Relaxed structures: V2AuS4

Films of V2AuS4 with (110) faces were cut to different thicknesses. Each has the bulk's composition, and bare surfaces. Indices refer to the conventional cell of the ordered crystal (Imm2). The in-plane lattice was held at the bulk's, and all atoms relaxed.

The (110) surface of V2AuS4 (Imm2), 6.1 Å film, relaxed in r2SCAN:
14
Lattice="8.1186 -0.0348 0 -1.8841 5.2353 0 0 0 18.2039" pbc="T T F"
S 5.681 2.114 6.5
S 2.699 0.936 6.84
V 3.782 2.878 7.11
Au 0.662 0.343 7.666
S 4.774 4.774 8.052
V 4.692 0.798 8.286
S 2.085 3.797 8.444
S 5.929 2.223 9.759
V 3.946 3.486 9.917
S 3.234 1.262 10.152
Au 1.108 0.503 10.538
V 5.206 0.433 11.094
S 5.394 4.863 11.363
S 2.346 3.871 11.704

The (110) surface of V2AuS4 (Imm2), 6.1 Å film, relaxed in PBEsol:
14
Lattice="8.0735 0.0001 0 -1.8516 5.1448 0 0 0 18.2039" pbc="T T F"
S 5.525 1.979 6.53
S 2.757 0.977 6.901
V 3.737 3.038 7.094
Au 0.719 0.377 7.692
S 4.843 4.718 8.125
V 4.689 0.738 8.332
S 2.06 3.677 8.496
S 5.971 2.179 9.708
V 3.967 3.384 9.872
S 3.164 1.208 10.079
Au 1.034 0.49 10.512
V 5.087 0.618 11.11
S 5.303 4.799 11.303
S 2.532 3.807 11.674

The (110) surface of V2AuS4 (Imm2), 9.2 Å film, relaxed in r2SCAN:
21
Lattice="8.1186 -0.0348 0 -1.8841 5.2353 0 0 0 21.2737" pbc="T T F"
S 5.739 2.136 6.471
S 2.735 0.925 6.861
V 3.809 2.865 7.048
Au 0.705 0.327 7.678
S 4.81 4.775 7.986
V 4.73 0.815 8.232
S 2.124 3.789 8.425
S 6.005 2.191 9.667
V 4.037 3.448 9.801
S 3.355 1.229 10.144
Au 1.214 0.469 10.637
S 5.314 4.89 11.129
V 5.258 0.931 11.473
S 2.659 3.944 11.607
S 6.515 2.412 12.848
V 4.519 3.696 13.042
S 3.818 1.461 13.288
Au 1.696 0.684 13.595
V 5.806 0.626 14.225
S 5.985 5.051 14.413
S 2.899 4.071 14.802

The (110) surface of V2AuS4 (Imm2), 9.2 Å film, relaxed in PBEsol:
21
Lattice="8.0735 0.0001 0 -1.8516 5.1448 0 0 0 21.2737" pbc="T T F"
S 5.735 2.135 6.57
S 2.743 0.948 6.963
V 3.798 2.891 7.072
Au 0.731 0.333 7.785
S 4.826 4.722 8.048
V 4.725 0.81 8.298
S 2.128 3.73 8.469
S 6.012 2.186 9.674
V 4.036 3.398 9.823
S 3.342 1.21 10.149
Au 1.213 0.456 10.637
S 5.314 4.825 11.125
V 5.236 0.924 11.451
S 2.635 3.876 11.6
S 6.495 2.396 12.805
V 4.503 3.636 12.976
S 3.783 1.441 13.226
Au 1.663 0.668 13.489
V 5.742 0.685 14.202
S 5.942 5.005 14.311
S 2.88 4.013 14.703

The (110) surface of V2AuS4 (Imm2), 12.3 Å film, relaxed in r2SCAN:
28
Lattice="8.1186 -0.0348 0 -1.8841 5.2353 0 0 0 24.3436" pbc="T T F"
S 5.743 2.157 6.453
S 2.742 0.923 6.851
V 3.812 2.86 7.044
Au 0.703 0.327 7.64
S 4.807 4.78 7.955
V 4.733 0.83 8.229
S 2.137 3.794 8.422
S 6.041 2.198 9.623
V 4.074 3.433 9.794
S 3.383 1.228 10.141
Au 1.258 0.457 10.602
S 5.373 4.895 11.101
V 5.302 0.927 11.406
S 2.688 3.926 11.619
S 6.606 2.379 12.724
V 4.618 3.638 12.937
S 3.919 1.415 13.242
Au 1.8 0.652 13.742
S 5.905 5.092 14.203
V 5.851 1.116 14.55
S 3.239 4.146 14.72
S 7.114 2.628 15.921
V 5.119 3.926 16.115
S 4.428 1.687 16.388
Au 2.31 0.906 16.703
V 6.419 0.841 17.299
S 0.359 0.065 17.493
S 3.494 4.304 17.89

The (110) surface of V2AuS4 (Imm2), 12.3 Å film, relaxed in PBEsol:
28
Lattice="8.0735 0.0001 0 -1.8516 5.1448 0 0 0 24.3436" pbc="T T F"
S 5.774 2.173 6.592
S 2.753 0.953 6.987
V 3.824 2.877 7.098
Au 0.74 0.335 7.789
S 4.834 4.737 8.038
V 4.739 0.833 8.313
S 2.153 3.749 8.482
S 6.049 2.2 9.661
V 4.078 3.397 9.827
S 3.38 1.223 10.179
Au 1.273 0.451 10.671
S 5.375 4.83 11.125
V 5.289 0.926 11.416
S 2.681 3.866 11.631
S 6.592 2.368 12.713
V 4.603 3.585 12.928
S 3.901 1.394 13.219
Au 1.78 0.633 13.672
S 5.886 5.031 14.165
V 5.814 1.117 14.516
S 3.207 4.082 14.682
S 7.073 2.614 15.861
V 5.088 3.864 16.03
S 4.378 1.667 16.306
Au 2.264 0.883 16.554
V 6.342 0.877 17.246
S 0.319 0.077 17.356
S 3.435 4.237 17.751

The (110) surface of V2AuS4 (Imm2), 15.3 Å film, relaxed in r2SCAN:
35
Lattice="8.1186 -0.0348 0 -1.8841 5.2353 0 0 0 27.4134" pbc="T T F"
S 5.73 2.159 6.416
S 2.727 0.924 6.815
V 3.795 2.861 7.004
Au 0.689 0.328 7.601
S 4.794 4.782 7.908
V 4.719 0.826 8.178
S 2.122 3.794 8.385
S 6.018 2.191 9.578
V 4.062 3.439 9.748
S 3.385 1.229 10.106
Au 1.257 0.458 10.559
S 5.377 4.883 11.063
V 5.307 0.914 11.376
S 2.713 3.922 11.602
S 6.61 2.373 12.662
V 4.649 3.634 12.924
S 3.95 1.415 13.22
Au 1.839 0.654 13.707
S 5.961 5.095 14.193
V 5.892 1.125 14.489
S 3.301 4.139 14.751
S -0.918 2.615 15.811
V 5.235 3.844 16.037
S 4.536 1.624 16.351
Au 2.411 0.874 16.854
S 0.281 0.112 17.307
V 6.47 1.348 17.665
S 3.873 4.375 17.836
S -0.38 2.893 19.028
V 5.744 4.151 19.235
S 5.05 1.917 19.505
Au 2.933 1.135 19.812
V 7.044 1.073 20.409
S 0.982 0.296 20.599
S 4.116 4.534 20.997

The (110) surface of V2AuS4 (Imm2), 15.3 Å film, relaxed in PBEsol:
35
Lattice="8.0735 0.0001 0 -1.8516 5.1448 0 0 0 27.4134" pbc="T T F"
S 5.79 2.187 6.591
S 2.76 0.962 6.98
V 3.832 2.882 7.085
Au 0.748 0.343 7.781
S 4.842 4.743 8.025
V 4.747 0.839 8.296
S 2.163 3.757 8.472
S 6.052 2.204 9.647
V 4.087 3.409 9.818
S 3.395 1.232 10.171
Au 1.287 0.462 10.657
S 5.395 4.835 11.118
V 5.305 0.927 11.408
S 2.714 3.872 11.639
S 6.609 2.368 12.682
V 4.644 3.591 12.931
S 3.94 1.401 13.226
Au 1.837 0.637 13.707
S 5.95 5.03 14.187
V 5.864 1.125 14.482
S 3.277 4.074 14.731
S -0.901 2.571 15.774
V 5.201 3.794 16.005
S 4.493 1.605 16.295
Au 2.371 0.853 16.757
S 0.256 0.102 17.242
V 6.409 1.339 17.595
S 3.811 4.303 17.766
S -0.403 2.833 18.941
V 5.687 4.082 19.117
S 4.977 1.886 19.389
Au 2.863 1.104 19.632
V 6.942 1.095 20.328
S 0.918 0.299 20.434
S 4.024 4.457 20.822
